Relaxed point defects in Cu2HgSnSe4 (I-42m)

Each is one defect in a periodic cell, named by the atoms that it adds and removes. Nearby atoms may have rearranged, and its site needn't be the most stable one. Unless it was free, the lattice is the bulk crystal's, which may come from another functional.

One interstitial O atom (Cu12Hg6OSe24Sn6, charge -2), loosely relaxed in r2SCAN:
49
Lattice="2.9321 -8.7962 -5.7412 2.9321 8.7962 -5.7412 8.7962 -2.9321 5.7412" pbc="T T T"
Cu 5.775 -2.946 -8.563
Cu 5.965 2.928 -8.428
Se 7.449 1.227 -7.509
Se 7.315 -4.399 -7.358
Se 4.429 -1.404 -7.289
Se 4.587 4.571 -7.285
Se 10.384 -1.4 -7.202
Hg 8.789 2.797 -5.839
Hg 3.054 3.071 -5.795
Sn 5.903 -5.837 -5.723
Hg 2.947 -2.921 -5.674
Hg 8.834 -2.919 -5.677
Sn 5.91 0.082 -5.744
Sn 11.749 0.019 -5.59
Se 7.27 4.172 -4.164
Se 4.224 7.269 -4.158
Se 7.363 -7.15 -4.1
Se 4.457 -4.456 -4.105
Se 10.374 -4.42 -4.065
Se 7.315 -1.365 -4.098
Se 13.27 -1.372 -4.051
Se 4.388 1.429 -4.116
Se 10.338 1.49 -4.016
Cu 6.138 -9.045 -3.241
Cu 5.911 -2.942 -2.933
Cu 11.808 -2.878 -2.858
Cu 2.839 0.042 -2.918
Cu 8.849 -5.787 -2.792
Cu 8.803 0.054 -2.817
Cu 5.826 2.826 -2.794
Cu 11.723 2.998 -2.685
Se 4.301 -1.535 -1.847
Se 10.028 4.453 -1.749
Se 7.381 -4.301 -1.592
Se 10.281 -1.467 -1.617
Se 1.519 1.532 -1.581
Se 10.205 -7.366 -1.548
Se 7.336 1.457 -1.507
Hg 11.601 5.79 -0.097
Sn 8.851 -2.887 0.004
Hg 5.73 -0.142 -0.041
Sn 8.831 2.94 0.008
Sn 3.186 -2.705 0.209
O 4.375 -1.538 1.388
Se 10.176 -4.374 1.637
Se 7.509 -1.474 1.63
Se 10.213 1.479 1.656
Cu 5.647 -2.749 2.479
Cu 8.807 0.039 2.954

One interstitial O atom (Cu12Hg6OSe24Sn6), relaxed in r2SCAN:
49
Lattice="2.9321 -8.7962 -5.7412 2.9321 8.7962 -5.7412 8.7962 -2.9321 5.7412" pbc="T T T"
Cu 5.858 -2.976 -8.672
Se 10.107 -1.668 -7.771
Se 7.273 -4.436 -7.378
Se 4.534 -1.362 -7.434
Se 7.358 1.37 -7.442
Se 4.444 4.448 -7.444
Hg 8.86 -2.87 -5.801
Sn 5.913 0.047 -5.76
Hg 2.96 2.985 -5.772
Sn 5.88 -5.847 -5.733
Hg 3.099 -2.734 -5.695
Se 7.187 4.242 -4.332
Se 4.314 7.268 -4.283
Se 7.316 -1.404 -4.151
Se 4.403 1.403 -4.151
Se 7.304 -7.257 -4.085
Se 4.471 -4.406 -4.11
Se 10.325 -4.393 -4.146
Se 10.254 1.432 -4.109
Se 13.193 -1.397 -4.041
Cu 8.698 5.633 -3.157
Cu 5.791 -8.862 -3.084
Cu 8.852 -5.814 -2.866
Cu 5.884 -2.881 -2.891
Cu 5.785 2.902 -2.881
Cu 3.016 -5.855 -2.845
Cu 11.726 -2.92 -2.838
Cu 2.92 0.006 -2.847
Cu 8.76 -0.004 -2.825
Se 7.418 -4.281 -1.663
Se 10.145 4.353 -1.71
Se 10.403 -7.149 -1.599
Se 4.378 -1.487 -1.632
Se 10.222 -1.494 -1.612
Se 1.515 1.54 -1.633
Se 7.333 1.521 -1.644
O 8.586 -9.56 -1.393
Hg 5.974 -5.908 -0.177
Sn 2.91 -2.93 -0.068
Sn 8.795 -2.886 0.033
Hg 5.881 0.01 0.044
Sn 8.773 2.946 -0.027
Sn 9.115 -8.475 0.183
Se 10.207 -4.331 1.645
Se 10.183 1.498 1.589
Se 7.341 -1.527 1.677
Cu 8.771 -5.852 2.851
Cu 8.775 0.029 2.909
Hg 8.636 -2.839 5.603

One interstitial O atom (Cu12Hg6OSe24Sn6, charge +2), loosely relaxed in r2SCAN:
49
Lattice="2.9321 -8.7962 -5.7412 2.9321 8.7962 -5.7412 8.7962 -2.9321 5.7412" pbc="T T T"
O 6.91 1.606 -8.674
Cu 5.863 -2.96 -8.586
Se 4.457 -1.388 -7.422
Se 4.364 4.531 -7.449
Se 7.246 -4.459 -7.291
Se 10.373 -1.571 -7.328
Se 7.742 1.104 -7.216
Sn 5.809 -5.893 -5.659
Hg 8.764 -2.974 -5.67
Sn 5.852 -0.037 -5.706
Hg 2.983 2.963 -5.748
Hg 2.974 -8.715 -5.646
Se 7.321 -7.29 -4.089
Se 10.32 -4.451 -4.082
Se 4.453 -4.298 -4.123
Se 7.304 -1.401 -4.078
Se 13.06 -1.376 -4.135
Se 4.441 1.445 -4.106
Se 10.263 1.462 -4.127
Se 7.231 4.455 -4.114
Se 4.437 7.235 -4.12
Cu 6.107 -9.049 -2.998
Cu 2.791 -5.649 -3.007
Cu 11.711 -2.906 -2.867
Cu 2.915 0.032 -2.871
Cu 8.813 -5.867 -2.837
Cu 5.856 -2.852 -2.831
Cu 8.791 0.032 -2.841
Cu 5.807 2.971 -2.84
Se 7.4 -4.3 -1.669
Se 10.233 -7.372 -1.62
Se 4.35 -1.459 -1.604
Se 10.24 -1.465 -1.632
Se 1.492 1.52 -1.62
Se 7.367 1.557 -1.645
Se 10.238 4.416 -1.592
Sn 8.747 -8.764 -0.021
Hg 11.724 -5.79 -0.034
Sn 2.92 -2.929 -0.047
Sn 8.809 -2.877 -0.015
Hg 5.901 0.051 -0.01
Sn 8.81 2.957 -0.004
Hg 5.953 -5.654 0.054
Se 10.212 -4.307 1.604
Se 7.377 -1.48 1.616
Se 10.233 1.514 1.611
Cu 8.725 -5.762 2.823
Cu 5.907 -2.971 2.806
Cu 8.81 0.027 2.86

One interstitial O atom (Cu12Hg6OSe24Sn6, charge -1, atomic moments summing to 0.9 μB), loosely relaxed in r2SCAN:
49
Lattice="2.9321 -8.7962 -5.7412 2.9321 8.7962 -5.7412 8.7962 -2.9321 5.7412" pbc="T T T"
Cu 5.815 -2.978 -8.569
Cu 5.957 2.953 -8.466
Se 7.437 1.251 -7.51
Se 7.336 -4.408 -7.353
Se 4.451 -1.427 -7.313
Se 4.594 4.582 -7.29
Se 10.387 -1.368 -7.142
Sn 5.925 0.035 -5.762
Hg 3.038 3.069 -5.835
Sn 5.893 -5.828 -5.729
Hg 2.941 -2.917 -5.695
Hg 8.826 -2.919 -5.654
Sn 11.78 0.049 -5.557
Se 4.434 1.441 -4.174
Se 7.272 4.13 -4.212
Se 4.171 7.284 -4.224
Se 7.341 -7.189 -4.106
Se 4.466 -4.432 -4.098
Se 10.36 -4.429 -4.051
Se 7.316 -1.362 -4.086
Se 13.257 -1.382 -4.027
Se 10.342 1.497 -4.001
Cu 6.032 -9.076 -3.208
Cu 5.891 -2.914 -2.897
Cu 2.918 0.056 -2.926
Cu 8.848 -5.84 -2.798
Cu 11.795 -2.899 -2.84
Cu 8.806 0.053 -2.807
Cu 5.828 2.832 -2.798
Cu 11.759 3.006 -2.719
Se 4.332 -1.499 -1.753
Se 10.058 4.46 -1.747
Se 10.233 -7.388 -1.557
Se 7.398 -4.307 -1.624
Se 10.27 -1.48 -1.616
Se 1.545 1.562 -1.64
Se 7.35 1.476 -1.521
Hg 5.936 -6.013 -0.13
Sn 8.84 -2.901 0.007
Hg 5.76 -0.127 0.023
Sn 8.798 2.975 -0.009
Sn 3.148 -2.731 0.224
Se 10.213 -4.341 1.643
O 4.272 -1.632 1.577
Se 7.46 -1.497 1.639
Se 10.219 1.517 1.591
Cu 5.556 -2.823 2.548
Cu 8.819 0.048 2.879
Hg 8.672 -2.877 5.594

One interstitial O atom (Cu12Hg6OSe24Sn6, charge +1, atomic moments summing to 0.9 μB), loosely relaxed in r2SCAN:
49
Lattice="2.9321 -8.7962 -5.7412 2.9321 8.7962 -5.7412 8.7962 -2.9321 5.7412" pbc="T T T"
O 6.893 1.61 -8.658
Cu 5.861 -2.953 -8.584
Se 4.462 -1.372 -7.424
Se 4.386 4.512 -7.414
Se 7.252 -4.462 -7.309
Se 10.389 -1.564 -7.334
Se 7.738 1.084 -7.215
Hg 2.948 -8.701 -5.651
Sn 5.809 -5.881 -5.671
Hg 8.758 -2.966 -5.693
Sn 5.844 -0.033 -5.689
Hg 2.957 2.961 -5.734
Se 7.315 -7.281 -4.095
Se 10.313 -4.444 -4.095
Se 4.451 -4.283 -4.143
Se 7.309 -1.403 -4.077
Se 13.045 -1.363 -4.139
Se 4.445 1.454 -4.092
Se 10.263 1.469 -4.132
Se 7.244 4.464 -4.1
Se 4.429 7.25 -4.127
Cu 6.117 -9.053 -3.013
Cu 2.789 -5.635 -3.025
Cu 11.702 -2.909 -2.873
Cu 2.916 0.033 -2.87
Cu 8.806 -5.863 -2.849
Cu 5.863 -2.865 -2.825
Cu 8.805 0.028 -2.848
Cu 5.838 2.958 -2.825
Se 7.403 -4.306 -1.659
Se 10.225 -7.368 -1.63
Se 4.351 -1.461 -1.61
Se 10.239 -1.471 -1.627
Se 1.493 1.521 -1.618
Se 7.39 1.546 -1.633
Se 10.261 4.384 -1.588
Hg 11.712 -5.774 -0.063
Sn 8.738 -8.749 -0.029
Hg 5.911 -5.672 0.031
Sn 2.929 -2.915 -0.03
Sn 8.803 -2.878 -0.006
Hg 5.894 0.048 -0.015
Sn 8.813 2.957 0.006
Se 10.218 -4.31 1.608
Se 7.371 -1.48 1.618
Se 10.223 1.515 1.629
Cu 8.752 -5.795 2.824
Cu 5.932 -2.985 2.826
Cu 8.8 0.016 2.87
